Relaxed structures: Cmcm ZrGe2(001) on R3m NiS(11-20)

3 cells of ZrGe2(001) on 5 of NiS(11-20), with [1-10] along [1-105]; the film is strained by +2.8% and −4.1% in the plane and +0.4% along its normal. The learned potential PET-MAD placed the film on the substrate, for up to three pairs of terminations. DFT then relaxed up to 6 Å on each side of the interface, with the rest of the substrate held and the rest of the film rigid, and the same atoms of each slab alone.

The interface (42 Ge, 45 Ni, 45 S and 21 Zr atoms), relaxed in r2SCAN+rVV10:
153
Lattice="-5.196 -5.4683 0 10.3921 -5.4683 0 0 0 40.32" pbc="T T F"
S 5.253 -10.03 6.9
S -2.022 -4.561 6.9
S 1.096 -4.561 6.9
S 4.214 -4.561 6.9
S 7.331 -4.561 6.9
Ni -3.618 -6.003 7.66
Ni -0.5 -6.003 7.66
Ni 2.617 -6.003 7.66
Ni 5.735 -6.003 7.66
Ni 8.853 -6.003 7.66
Ni 3.773 -9.172 8.285
Ni -3.502 -3.703 8.285
Ni -0.384 -3.703 8.285
Ni 2.734 -3.703 8.285
Ni 5.851 -3.703 8.285
S 1.038 -7.117 8.61
S 4.156 -7.117 8.61
S 7.273 -7.117 8.61
S -0.001 -1.649 8.61
S 3.116 -1.648 8.61
S 3.642 -9.992 10.298
S -3.632 -4.524 10.298
S -0.515 -4.524 10.298
S 2.603 -4.524 10.298
S 5.721 -4.524 10.298
Ni -2.112 -6.188 10.634
Ni 1.006 -6.188 10.634
Ni 4.123 -6.188 10.634
Ni 7.241 -6.188 10.634
Ni -0.033 -0.72 10.634
Ni 5.193 -9.497 11.866
S -0.593 -7.308 11.866
S 2.525 -7.308 11.866
S 5.643 -7.308 11.866
Ni -2.082 -4.029 11.866
Ni 1.036 -4.029 11.866
Ni 4.153 -4.029 11.866
Ni 7.271 -4.029 11.866
S -1.632 -1.84 11.866
S 1.486 -1.84 11.866
Ni -2.082 -6.188 13.113
Ni 1.036 -6.188 13.113
Ni 4.153 -6.188 13.113
Ni 7.271 -6.188 13.113
Ni -0.003 -0.72 13.113
S 3.564 -10.017 13.46
S -3.71 -4.548 13.46
S -0.593 -4.548 13.46
S 2.525 -4.548 13.46
S 5.643 -4.548 13.46
S -1.611 -7.289 15.017
S 1.5 -7.276 15.026
S 4.614 -7.289 15.01
S 7.73 -7.291 15.012
S 0.458 -1.806 15.022
Ni 3.121 -8.929 15.337
Ni 6.226 -8.915 15.337
Ni 2.074 -3.453 15.347
Ni -1.025 -3.451 15.356
Ni 5.194 -3.425 15.361
S 4.586 -10.062 16.641
Ni 3.149 -6.777 16.612
Ni 6.226 -6.781 16.586
S -2.668 -4.577 16.579
S 0.45 -4.57 16.628
S 3.565 -4.568 16.584
S 6.676 -4.58 16.581
Ni -1.032 -1.299 16.631
Ni 2.113 -1.29 16.609
Ni 0.063 -6.751 16.653
Ni 3.061 -8.973 17.811
Ni 6.246 -8.947 17.798
Ni -1.075 -3.438 17.841
Ni 2.056 -3.43 17.81
Ni 5.211 -3.423 17.844
S -1.564 -7.294 18.24
S 7.707 -7.271 18.216
S 0.484 -1.85 18.221
S 4.574 -7.432 18.294
S 1.651 -7.29 18.283
Ni 3.561 -5.843 19.5
S 5.445 -4.727 19.58
S -0.892 -4.596 19.72
S -3.769 -4.464 19.693
S 2.263 -4.169 19.886
Ni 7.046 -6.158 20.024
Ni -2.342 -6.103 20.022
S 8.857 -4.941 20.012
Ni 0.353 -0.785 20.101
Ni 0.771 -5.294 20.991
Ge 2.763 -6.269 21.721
Ge 6.307 -7.45 21.832
Ge -0.512 -7.187 21.762
Ge -0.771 -3.588 21.849
Ge 2.969 -9.012 21.958
Zr 5.569 -4.582 22.023
Zr 2.006 -2.702 21.964
Zr 8.965 -6.38 22.128
Ge -3.719 -5.404 22.056
Ge 4.825 -9.928 23.806
Ge -1.992 -6.359 23.822
Zr 0.657 -5.33 23.825
Ge 3.45 -4.28 23.754
Ge 1.303 -8.086 23.871
Zr 4.176 -7.2 23.858
Ge 6.953 -6.046 23.907
Zr -2.783 -3.525 23.862
Ge 0.114 -2.321 23.945
Ge 3.078 -9.045 25.721
Ge -0.364 -7.23 25.745
Ge 2.692 -5.722 25.721
Ge -3.836 -5.406 25.717
Ge 6.172 -7.554 25.773
Zr 9.015 -6.356 25.793
Zr 5.529 -4.538 25.771
Ge -0.76 -3.896 25.753
Zr 2.119 -2.731 25.782
Ge 4.857 -9.95 27.656
Ge 1.393 -8.127 27.656
Zr 4.132 -7.184 27.659
Ge -2.071 -6.305 27.656
Ge 6.991 -6.007 27.659
Zr 0.668 -5.361 27.659
Ge 3.527 -4.184 27.659
Zr -2.796 -3.538 27.659
Ge 0.063 -2.362 27.659
Ge 6.156 -7.541 29.548
Zr 9.034 -6.346 29.5
Ge 2.692 -5.718 29.548
Zr 5.57 -4.523 29.5
Ge -0.772 -3.896 29.548
Zr 2.106 -2.7 29.5
Ge 3.106 -9.039 29.55
Ge -0.358 -7.216 29.55
Ge -3.822 -5.394 29.55
Ge 7.008 -5.987 31.389
Ge 3.544 -4.164 31.389
Ge 0.08 -2.341 31.389
Ge 4.844 -9.956 31.546
Ge 1.38 -8.133 31.546
Zr 4.137 -7.166 31.481
Ge -2.084 -6.311 31.546
Zr 0.673 -5.343 31.481
Zr -2.791 -3.521 31.481
Zr 8.991 -6.425 33.224
Zr 5.527 -4.602 33.224
Zr 2.063 -2.78 33.224
Ge 3.069 -9.107 33.295
Ge -0.394 -7.284 33.295
Ge -3.859 -5.461 33.295
Ge 6.312 -7.281 33.448
Ge 2.848 -5.458 33.448
Ge -0.616 -3.635 33.448

The strained slab of Cmcm ZrGe2(001) alone (42 Ge and 21 Zr atoms), relaxed in r2SCAN+rVV10:
63
Lattice="-5.196 -5.4683 0 10.3921 -5.4683 0 0 0 25.6" pbc="T T F"
Ge 6.323 -7.322 7.033
Ge 2.859 -5.5 7.033
Ge -0.605 -3.677 7.033
Ge 3.1 -9.103 7.135
Ge -0.364 -7.279 7.134
Ge -3.828 -5.457 7.135
Zr 9.003 -6.447 7.24
Zr 5.539 -4.624 7.24
Zr 2.075 -2.801 7.24
Ge 4.875 -9.968 8.885
Ge 1.411 -8.145 8.885
Ge -2.053 -6.322 8.885
Zr 4.149 -7.188 8.951
Zr 0.685 -5.365 8.951
Zr -2.779 -3.542 8.951
Ge 7.012 -6.013 9.056
Ge 3.548 -4.191 9.056
Ge 0.084 -2.368 9.056
Ge 3.1 -9.057 10.886
Ge 6.168 -7.565 10.889
Ge -0.364 -7.235 10.886
Zr 9.028 -6.376 10.927
Ge 2.704 -5.743 10.889
Ge -3.828 -5.412 10.886
Zr 5.564 -4.553 10.927
Ge -0.76 -3.92 10.889
Zr 2.1 -2.731 10.927
Ge 4.858 -9.969 12.799
Ge 1.394 -8.146 12.799
Zr 4.133 -7.202 12.802
Ge -2.07 -6.323 12.799
Ge 6.992 -6.026 12.801
Zr 0.669 -5.38 12.802
Ge 3.528 -4.203 12.801
Zr -2.795 -3.557 12.802
Ge 0.064 -2.38 12.801
Zr 9.036 -6.364 14.643
Zr 5.571 -4.541 14.643
Zr 2.107 -2.719 14.643
Ge 3.107 -9.058 14.692
Ge 6.157 -7.56 14.69
Ge -0.357 -7.235 14.692
Ge 2.693 -5.737 14.69
Ge -3.821 -5.412 14.692
Ge -0.771 -3.914 14.69
Ge 7.009 -6.005 16.531
Ge 3.545 -4.182 16.531
Ge 0.081 -2.36 16.531
Zr 4.138 -7.185 16.623
Zr 0.674 -5.362 16.623
Zr -2.79 -3.539 16.623
Ge 4.846 -9.975 16.688
Ge 1.381 -8.152 16.688
Ge -2.082 -6.329 16.688
Ge 3.071 -9.125 18.438
Ge -0.393 -7.303 18.438
Zr 8.992 -6.444 18.367
Ge -3.857 -5.48 18.438
Zr 5.528 -4.621 18.367
Zr 2.064 -2.798 18.367
Ge 6.313 -7.3 18.591
Ge 2.849 -5.477 18.591
Ge -0.615 -3.654 18.591

The interface (42 Ge, 45 Ni, 45 S and 21 Zr atoms), relaxed in r2SCAN+rVV10:
153
Lattice="-5.196 -5.4683 0 10.3921 -5.4683 0 0 0 40.32" pbc="T T F"
S 0.726 -7.311 7.141
S 3.844 -7.311 7.141
S 6.961 -7.311 7.141
S -0.313 -1.843 7.141
S 2.804 -1.843 7.141
Ni 2.257 -8.627 7.793
Ni 5.375 -8.627 7.793
Ni -1.9 -3.159 7.793
Ni 1.218 -3.159 7.793
Ni 4.335 -3.159 7.793
S 3.771 -9.979 8.694
S -3.503 -4.511 8.694
S -0.386 -4.511 8.694
S 2.732 -4.511 8.694
S 5.85 -4.511 8.694
Ni -2.213 -6.294 9.109
Ni 0.904 -6.294 9.109
Ni 4.022 -6.294 9.109
Ni 7.139 -6.294 9.109
Ni -0.135 -0.826 9.109
Ni 5.257 -9.51 10.357
S -0.675 -7.311 10.392
S 2.443 -7.311 10.392
S 5.561 -7.311 10.392
Ni -2.018 -4.042 10.357
Ni 1.1 -4.042 10.357
Ni 4.217 -4.042 10.357
Ni 7.335 -4.042 10.357
S -1.714 -1.842 10.392
S 1.404 -1.842 10.392
Ni -2.119 -6.175 11.604
Ni 0.999 -6.175 11.604
Ni 4.117 -6.175 11.604
Ni 7.234 -6.175 11.604
Ni -0.04 -0.707 11.604
S 3.564 -10.017 11.954
S -3.71 -4.548 11.954
S -0.593 -4.548 11.954
S 2.525 -4.548 11.954
S 5.643 -4.548 11.954
S -1.632 -7.282 13.502
S 1.486 -7.282 13.502
S 4.603 -7.282 13.502
S 7.721 -7.282 13.502
S 0.447 -1.814 13.502
Ni 3.114 -8.922 13.849
Ni 6.232 -8.922 13.849
Ni -1.043 -3.454 13.849
Ni 2.075 -3.454 13.849
Ni 5.193 -3.454 13.849
S 4.613 -10.04 15.112
Ni -0.004 -6.761 15.086
Ni 3.127 -6.761 15.097
Ni 6.215 -6.767 15.081
S -2.678 -4.573 15.097
S 0.464 -4.566 15.105
S 3.548 -4.568 15.145
S 6.692 -4.571 15.086
Ni -1.024 -1.288 15.095
Ni 2.075 -1.297 15.089
Ni -1.06 -3.442 16.313
Ni 5.193 -3.443 16.315
Ni 3.13 -8.927 16.353
Ni 6.243 -8.92 16.364
Ni 2.076 -3.448 16.395
S 7.71 -7.246 16.646
S -1.649 -7.281 16.698
S 1.513 -7.264 16.672
S 4.608 -7.284 16.698
S 0.478 -1.823 16.714
S -0.635 -4.655 18.148
S 5.653 -4.607 18.159
S 3.565 -10.044 18.316
S -3.718 -4.513 18.337
Ni -2.207 -6.116 18.619
Ni 1.063 -6.104 18.565
Ni 4.094 -6.117 18.572
Ni 7.191 -6.137 18.628
S 2.517 -4.41 18.566
Ni 0.064 -0.661 18.575
S -1.603 -1.888 19.385
S -0.561 -7.251 19.499
S 2.529 -7.286 19.664
S 5.577 -7.244 19.783
Ni 0.666 -4.021 19.792
Ni 7.236 -3.967 19.765
Ni 4.44 -3.929 19.789
Ni 5.186 -9.432 19.88
Ni -2.004 -3.997 19.877
S 1.367 -1.937 20.193
Ge -2.784 -5.752 21.515
Ge 3.548 -9.986 21.584
Ge 6.863 -8.558 21.651
Zr 5.983 -5.622 21.687
Ge 5.252 -2.773 21.684
Zr -0.842 -1.981 21.742
Ge 3.156 -6.523 21.803
Ge -0.263 -4.81 21.753
Zr 2.557 -3.748 21.782
Ge 4.959 -7.522 23.539
Zr 5.691 -10.262 23.579
Zr 2.215 -8.467 23.645
Ge 8.048 -5.953 23.56
Ge 1.479 -5.679 23.599
Ge 1.203 -2.205 23.582
Zr -1.225 -6.64 23.677
Ge 4.548 -4.217 23.685
Ge -1.882 -3.821 23.675
Ge 3.666 -9.922 25.507
Ge 6.718 -8.395 25.475
Ge 0.209 -8.111 25.515
Ge 3.283 -6.585 25.466
Ge -3.26 -6.244 25.512
Zr 6.025 -5.637 25.529
Ge -0.186 -4.731 25.519
Zr 2.539 -3.785 25.548
Zr -0.903 -1.949 25.535
Zr 5.704 -10.268 27.417
Zr 2.24 -8.445 27.417
Ge 4.98 -7.502 27.414
Zr -1.224 -6.622 27.417
Ge 8.042 -5.976 27.416
Ge 1.516 -5.679 27.414
Ge 4.578 -4.153 27.416
Ge -1.948 -3.856 27.414
Ge 1.114 -2.33 27.416
Ge 3.681 -9.91 29.305
Ge 6.73 -8.412 29.307
Ge 0.217 -8.088 29.305
Ge 3.266 -6.589 29.307
Ge -3.247 -6.265 29.305
Zr 5.998 -5.638 29.258
Ge -0.198 -4.767 29.307
Zr 2.534 -3.815 29.258
Zr -0.93 -1.992 29.258
Ge 8.025 -5.997 31.146
Ge 4.561 -4.174 31.146
Ge 1.097 -2.351 31.146
Zr 5.7 -10.285 31.238
Zr 2.236 -8.463 31.238
Zr -1.228 -6.64 31.238
Ge 4.992 -7.495 31.303
Ge 1.528 -5.673 31.303
Ge -1.936 -3.85 31.303
Zr 6.042 -5.558 32.982
Zr 2.578 -3.735 32.982
Zr -0.886 -1.913 32.982
Ge 6.767 -8.345 33.053
Ge 3.303 -6.522 33.053
Ge -0.161 -4.699 33.053
Ge 8.721 -4.702 33.206
Ge 5.257 -2.879 33.206
Ge 1.793 -1.057 33.206

The interface (42 Ge, 45 Ni, 45 S and 21 Zr atoms), relaxed in r2SCAN+rVV10:
153
Lattice="-5.196 -5.4683 0 10.3921 -5.4683 0 0 0 40.32" pbc="T T F"
S -4.088 -4.793 7.002
S -0.97 -4.793 7.002
S 2.148 -4.793 7.002
S 5.265 -4.793 7.002
S 8.383 -4.793 7.002
Ni -2.564 -6.23 7.635
Ni 0.554 -6.23 7.635
Ni 3.672 -6.23 7.635
Ni 6.789 -6.23 7.635
Ni -0.485 -0.761 7.635
S -1.021 -7.402 8.556
S 2.096 -7.402 8.556
S 5.214 -7.402 8.556
S 8.332 -7.402 8.556
S 1.057 -1.934 8.556
Ni 5.075 -9.557 8.758
Ni -2.199 -4.088 8.758
Ni 0.918 -4.088 8.758
Ni 4.036 -4.088 8.758
Ni 7.154 -4.088 8.758
Ni -2.069 -6.136 10.1
Ni 1.048 -6.136 10.1
Ni 4.166 -6.136 10.1
Ni 7.283 -6.136 10.1
Ni 0.009 -0.667 10.1
S 3.538 -9.99 10.321
S -3.736 -4.522 10.321
S -0.619 -4.522 10.321
S 2.499 -4.522 10.321
S 5.616 -4.522 10.321
S -1.632 -7.282 11.904
S 1.486 -7.282 11.904
S 4.603 -7.282 11.904
S 7.721 -7.282 11.904
S 0.447 -1.814 11.904
Ni 3.114 -8.922 12.251
Ni 6.232 -8.922 12.251
Ni -1.043 -3.454 12.251
Ni 2.075 -3.454 12.251
Ni 5.193 -3.454 12.251
S 4.603 -10.042 13.498
Ni -0.004 -6.763 13.498
Ni 3.114 -6.763 13.498
Ni 6.232 -6.763 13.498
S -2.671 -4.574 13.498
S 0.446 -4.574 13.498
S 3.564 -4.574 13.498
S 6.682 -4.574 13.498
Ni -1.043 -1.295 13.498
Ni 2.075 -1.295 13.498
Ni 3.114 -8.922 14.744
Ni 6.232 -8.922 14.744
Ni -1.043 -3.454 14.744
Ni 2.075 -3.454 14.744
Ni 5.193 -3.454 14.744
S 4.604 -7.298 15.049
S -1.646 -7.268 15.08
S 1.5 -7.302 15.135
S 0.465 -1.814 15.106
S 7.739 -7.303 15.17
S -0.663 -4.555 16.622
S 5.696 -4.589 16.589
S 2.469 -4.53 16.636
S 8.786 -4.696 16.708
S -3.702 -4.414 16.691
Ni 4.127 -6.123 16.816
Ni -2.212 -6.106 16.946
Ni 0.203 -0.667 16.954
Ni 1.039 -6.207 17.068
Ni 7.254 -6.263 17.161
Ni 4.137 -3.986 17.965
S -0.751 -7.321 18.058
Ni 0.944 -3.991 18.089
Ni 5.194 -9.48 18.233
S 5.442 -7.316 18.15
Ni 7.311 -4.066 18.258
Ni -2.089 -3.986 18.266
S 1.309 -1.873 18.459
S 2.273 -7.3 18.624
S 8.366 -7.335 19.101
Ni 4.014 -6.072 19.284
Ni -2.062 -6.203 19.479
S 5.594 -4.36 19.593
Ni -0.153 -0.67 19.582
Ni 0.491 -6.57 19.71
S -0.406 -4.573 19.687
Ni 6.51 -6.309 19.782
S 3.779 -9.828 19.898
S -3.579 -4.617 19.914
S 2.757 -4.554 20.374
Zr 7.596 -8.168 21.713
Ge 3.771 -3.014 21.743
Ge 0.056 -1.683 21.791
Ge 4.802 -9.017 21.93
Ge 1.3 -7.303 21.86
Zr 4.184 -6.227 21.945
Ge -2.057 -5.614 21.94
Ge 7.014 -5.353 21.883
Zr 0.654 -4.532 21.96
Ge 3.088 -8.203 23.683
Ge -3.827 -4.608 23.664
Ge -0.813 -3.021 23.743
Ge 6.188 -6.784 23.793
Ge -0.304 -6.424 23.801
Zr 9.041 -5.551 23.793
Ge 2.767 -4.77 23.759
Zr 5.607 -3.742 23.786
Zr 2.06 -1.915 23.809
Ge 4.866 -9.128 25.623
Ge -2.076 -5.485 25.639
Zr 7.616 -8.195 25.689
Ge 1.413 -7.296 25.671
Zr 4.154 -6.351 25.677
Ge 7.017 -5.212 25.66
Zr 0.672 -4.524 25.681
Ge 3.551 -3.358 25.667
Ge 0.059 -1.549 25.677
Ge 3.117 -8.243 27.565
Ge 6.179 -6.717 27.568
Ge -0.347 -6.42 27.565
Zr 9.038 -5.541 27.569
Ge 2.715 -4.894 27.568
Ge -3.811 -4.597 27.565
Zr 5.574 -3.718 27.569
Ge -0.749 -3.072 27.568
Zr 2.11 -1.895 27.569
Zr 7.6 -8.202 29.41
Zr 4.136 -6.379 29.41
Zr 0.672 -4.556 29.41
Ge 4.868 -9.153 29.459
Ge 1.404 -7.331 29.459
Ge -2.06 -5.508 29.459
Ge 7.014 -5.183 29.457
Ge 3.55 -3.361 29.457
Ge 0.086 -1.538 29.457
Ge 6.162 -6.738 31.298
Ge 2.698 -4.915 31.298
Ge -0.766 -3.092 31.298
Zr 9.033 -5.558 31.39
Zr 5.569 -3.735 31.39
Zr 2.105 -1.913 31.39
Ge 3.13 -8.237 31.455
Ge -0.334 -6.414 31.455
Ge -3.798 -4.591 31.455
Zr 7.643 -8.122 33.134
Zr 4.179 -6.299 33.134
Zr 0.715 -4.477 33.134
Ge 4.905 -9.086 33.205
Ge 1.441 -7.263 33.205
Ge -2.023 -5.44 33.205
Ge 6.858 -5.443 33.358
Ge 3.394 -3.621 33.358
Ge -0.07 -1.798 33.358
